Relaxed structures from a DFT study of an interstitial O2 molecule in amorphous InGaZnO4 of low density (4.75 g/cm³)

They can include metastable forms and reference structures, such as a clean host or a free molecule. Learned potentials proposed many of the starting structures, and made any amorphous part.

A periodic cell (24 Ga, 24 In, 98 O and 24 Zn atoms, charge -2), relaxed in HSE06:
170
Lattice="13.9184 0 0 0 13.9184 0 0 0 13.9184" pbc="T T T"
O 6.422 2.173 0.005
O 1.419 6.247 0.284
In 0.054 4.443 0.471
O 12.251 11.726 0.497
O 5.948 11.811 0.487
O 9.752 12.588 0.519
O 13.475 8.923 0.65
Ga 10.533 10.851 0.575
O 0.69 0.33 0.752
In 6.059 0.092 0.888
O 11.515 0.77 1.049
O 9.082 2.729 1.001
In 0.906 10.589 1.027
O 6.616 5.145 1.117
In 7.124 10.372 1.325
O 10.362 7.011 1.389
Zn 7.323 3.362 1.511
O 2.764 11.801 1.476
Ga 13.272 1.093 1.745
O 12.963 2.904 1.668
O 4.552 7.612 1.657
In 0.458 7.408 1.787
O 13.308 5.667 1.927
O 7.362 8.428 1.905
In 10.855 2.739 2.009
Zn 9.733 13.841 1.983
O 10.136 9.957 2.108
O 1.926 9.003 2.225
O 7.713 0.298 2.259
Zn 12.517 12.204 2.344
Zn 11.585 5.931 2.504
In 6.319 6.665 2.482
In 9.256 8.03 2.779
Ga 3.65 8.716 2.778
Ga 3.915 11.931 2.847
O 5.253 13.184 2.816
O 0.224 11.323 2.884
O 7.88 11.438 2.966
O 4.792 10.252 3.115
O 10.749 12.454 3.119
O 13.213 0.112 3.297
O 10.687 4.359 3.252
O 7.196 3.201 3.43
Ga 6.963 12.927 3.448
O 10.206 1.271 3.512
O 8.174 6.232 3.589
Ga 9.605 11.01 3.643
O 13.636 7.998 3.66
Zn 0.646 9.641 3.818
In 8.267 1.631 4.115
O 5.402 5.683 4.08
O 10.812 6.917 4.123
Ga 9.695 5.443 4.318
O 2.855 12.149 4.341
O 9.171 9.301 4.407
In 0.844 12.905 4.389
O 3.777 8.264 4.555
In 11.486 13.621 4.699
Zn 12.127 8.106 4.775
Ga 5.28 9.76 4.9
O 7.381 13.851 4.934
In 6.954 4.567 4.958
O 6.414 8.318 5.302
O 9.956 11.621 5.425
O 13.035 12.435 5.424
O 6.812 10.834 5.525
O 1.14 10.077 5.562
O 1.603 0.484 5.653
Ga 7.919 9.297 5.726
O 8.972 4.688 5.795
In 5.009 6.782 5.787
O 2.983 0.296 6.066
O 7.483 2.377 6.07
O 12.022 9.424 6.093
Ga 3.501 12.16 6.094
O 4.184 10.408 6.206
O 10.539 0.458 6.345
In 2.624 8.94 6.336
Zn 13.43 10.782 6.374
Ga 10.552 10.309 6.608
In 6.561 0.605 6.744
O 6.273 5.42 6.753
O 5.124 12.898 6.837
Zn 9.491 12.851 6.931
Ga 6.509 11.681 7.134
O 3.708 7.387 7.191
O 9.061 9.321 7.153
In 8.778 3.371 7.343
O 2.459 12.061 7.645
O 7.737 13.003 7.606
Zn 11.258 1.084 7.948
Zn 3.012 13.909 7.928
O 10.527 11.499 8.109
O 13.678 11.212 8.198
O 1.954 9.087 8.311
O 10.252 2.592 8.419
O 5.835 1.277 8.538
O 6.877 10.477 8.476
Zn 6.449 5.397 8.648
Ga 1.475 10.816 8.617
Zn 8.859 10.391 8.805
Zn 3.547 8.187 9.008
O 7.686 3.696 9.074
Zn 12.317 12.202 9.064
O 12.304 0.293 9.267
O 5.057 4.188 9.393
Ga 6.157 2.763 9.552
O 3.455 0.129 9.725
Zn 5.496 13.904 9.937
O 4.291 9.732 10.02
Ga 5.903 10.51 10.017
O 7.217 6.551 10.075
O 4.465 6.928 10.163
O 0.55 2.238 10.271
Zn 9.84 3.023 10.262
O 1.746 11.085 10.429
Zn 2.306 1.447 10.499
O 9.984 5.071 10.487
O 9.555 10.002 10.535
Ga 12.758 1.517 10.56
O 6.06 12.232 10.64
O 12.528 11.339 10.822
O 11.764 3.009 10.869
In 3.946 5.021 10.875
Zn 2.676 12.675 10.866
O 1.99 5.675 11.006
Ga 5.931 7.575 10.995
O 5.924 1.754 11.162
Ga 8.463 5.769 11.158
O 6.712 9.24 11.181
O 3.101 2.99 11.312
In 1.083 3.867 11.441
Ga 10.883 10.958 11.36
In 11.702 4.984 11.638
Zn 3.164 10.064 11.595
Zn 0.231 10.701 11.622
O 8.95 2.121 11.789
O 13.896 8.697 11.808
O 10.223 12.601 11.849
O 1.913 0.25 12.082
In 8.594 9.089 12.1
O 12.896 0.665 12.227
O 7.667 4.601 12.344
O 13.598 5.111 12.342
In 1.278 7.147 12.323
O 3.765 11.858 12.281
Ga 7.359 1.531 12.377
O 8.854 7.107 12.479
Zn 5.649 12.169 12.54
O 11.669 7.071 12.583
O 2.892 8.474 12.642
In 4.489 2.356 12.82
O 4.717 4.437 12.762
O 5.761 7.027 12.774
O 10.988 9.805 12.924
Zn 8.579 12.442 12.911
O 7.14 13.687 12.886
Ga 0.58 1.112 13.031
Ga 12.502 8.632 13.013
Zn 9.189 3.493 13.173
O 1.124 11.475 13.171
O 0.98 2.894 13.316
Ga 6.253 5.302 13.28
In 11.536 13.399 13.304
O 10.626 4.733 13.428
Ga 10.242 6.535 13.605
O 8.425 10.488 13.565
Zn 4.186 7.694 13.73
In 2.634 12.969 13.733
O 4.189 0.572 13.883

A periodic cell (24 Ga, 24 In, 96 O and 24 Zn atoms), relaxed in r2SCAN:
168
Lattice="13.9184 0 0 0 13.9184 0 0 0 13.9184" pbc="T T T"
O 4.172 0.511 0.023
O 6.382 2.174 0.096
O 1.502 6.203 0.294
In 0.115 4.427 0.43
O 12.246 11.586 0.369
O 9.777 12.575 0.447
Ga 10.396 10.771 0.459
O 0.653 0.271 0.599
O 5.861 11.822 0.619
O 13.237 8.652 0.701
In 0.342 10.454 0.826
O 11.461 0.758 0.856
In 6.059 0.125 0.978
O 9.04 2.641 0.979
O 6.641 5.139 1.147
O 10.385 7.063 1.296
In 7.125 10.395 1.335
Ga 13.203 1.106 1.476
O 12.947 2.91 1.533
Zn 7.326 3.349 1.558
O 4.574 7.759 1.692
In 0.562 7.33 1.843
Zn 9.716 0.016 1.864
In 10.853 2.834 1.902
O 13.364 5.618 1.95
O 7.4 8.447 1.871
O 2.449 12.382 1.968
O 1.868 9.097 2.137
O 10.182 10.002 2.103
Zn 12.256 12.169 2.195
O 7.771 0.318 2.304
Zn 11.611 5.98 2.375
In 6.336 6.712 2.468
In 9.303 8.061 2.745
Ga 3.559 8.766 2.817
O 13.832 11.126 2.758
O 13.208 0.115 3.021
O 7.862 11.434 3.017
O 5.321 13.293 2.975
Ga 3.898 12.178 3.054
O 10.662 12.569 3.102
O 10.7 4.439 3.164
O 4.533 10.399 3.313
O 10.354 1.354 3.447
O 7.316 3.208 3.474
Ga 7.06 12.984 3.539
O 8.219 6.287 3.614
Ga 9.617 11.041 3.637
In 0.89 12.816 3.608
O 13.885 7.907 3.819
Zn 0.711 9.634 3.764
O 10.894 6.993 4.032
O 5.453 5.684 4.056
In 8.446 1.677 4.196
Ga 9.778 5.511 4.3
O 9.158 9.322 4.385
O 3.552 8.089 4.531
O 2.788 12.666 4.55
In 11.639 13.732 4.585
Zn 12.235 8.112 4.714
In 7.063 4.633 4.946
Ga 5.276 9.93 4.997
O 7.597 13.856 5.028
O 6.33 8.411 5.23
O 13.393 12.659 5.208
O 10.104 11.583 5.391
O 1.336 10.275 5.486
O 6.81 10.895 5.604
In 5.02 6.782 5.746
Ga 7.905 9.303 5.692
O 9.095 4.763 5.805
O 12.162 9.523 5.95
Ga 2.685 11.541 5.97
O 7.629 2.431 6.131
Zn 13.43 11.026 6.205
O 10.643 0.445 6.255
In 2.534 8.652 6.305
O 4.024 10.318 6.254
Ga 10.615 10.233 6.569
O 6.361 5.49 6.74
Zn 9.628 12.815 6.844
In 6.83 0.647 6.886
O 5.298 12.998 6.962
O 9.077 9.305 7.105
Ga 6.634 11.737 7.242
O 3.763 7.295 7.256
In 8.841 3.531 7.423
O 2.319 12.116 7.65
O 7.954 12.96 7.691
Zn 11.227 1.048 7.917
O 13.637 11.168 8.085
O 10.592 11.415 8.083
Zn 3.853 13.117 8.117
O 1.941 9.068 8.254
O 10.216 2.512 8.461
O 6.906 10.468 8.538
Zn 6.423 5.444 8.635
O 6.083 1.255 8.7
Ga 1.384 10.765 8.655
Zn 8.893 10.375 8.769
Zn 3.598 8.238 9.012
Zn 12.294 12.145 9.032
O 12.297 0.216 9.19
O 7.736 3.815 9.162
O 5.092 4.183 9.389
Ga 6.248 2.809 9.648
O 3.658 13.88 9.813
O 4.256 9.846 9.979
O 7.195 6.54 10.097
Ga 5.937 10.496 10.096
Zn 5.69 0.027 10.162
O 0.625 2.098 10.237
O 4.449 6.958 10.188
Zn 9.87 2.904 10.315
Zn 2.422 1.33 10.377
O 1.73 11.052 10.437
Ga 12.804 1.434 10.464
O 9.539 9.878 10.483
O 9.969 4.936 10.551
O 11.832 2.93 10.85
O 12.534 11.266 10.789
O 6.129 12.196 10.787
In 3.961 4.999 10.875
O 1.993 5.624 10.938
Zn 2.741 12.594 10.964
Ga 8.408 5.641 11.123
Ga 5.924 7.528 11.066
O 3.129 2.913 11.228
O 5.953 1.785 11.259
O 6.665 9.213 11.275
Ga 10.872 10.844 11.276
In 1.107 3.794 11.359
Zn 3.189 10.005 11.636
Zn 0.226 10.642 11.614
In 11.723 4.886 11.66
O 10.181 12.488 11.745
O 8.981 2.027 11.837
O 13.876 8.665 11.887
O 2.016 0.189 12.055
O 12.943 0.53 12.099
In 8.601 9.002 12.103
O 7.608 4.487 12.341
O 13.652 5.11 12.314
In 1.278 7.059 12.299
O 11.55 6.949 12.446
O 3.733 11.759 12.448
Ga 7.368 1.547 12.495
O 8.753 6.992 12.486
O 2.885 8.402 12.61
Zn 5.609 12.154 12.657
In 4.424 2.302 12.847
O 4.661 4.391 12.798
O 5.716 6.962 12.829
Zn 8.56 12.45 12.836
Ga 0.621 1.067 12.865
O 10.922 9.682 12.856
Ga 12.396 8.456 12.966
O 7.127 13.681 12.969
O 1.002 2.838 13.246
Zn 9.176 3.456 13.169
O 1.156 11.387 13.201
In 11.512 13.336 13.151
Ga 6.22 5.231 13.313
O 10.652 4.635 13.508
Ga 10.164 6.432 13.567
O 8.454 10.468 13.57
Zn 4.148 7.678 13.772
In 2.554 12.943 13.862
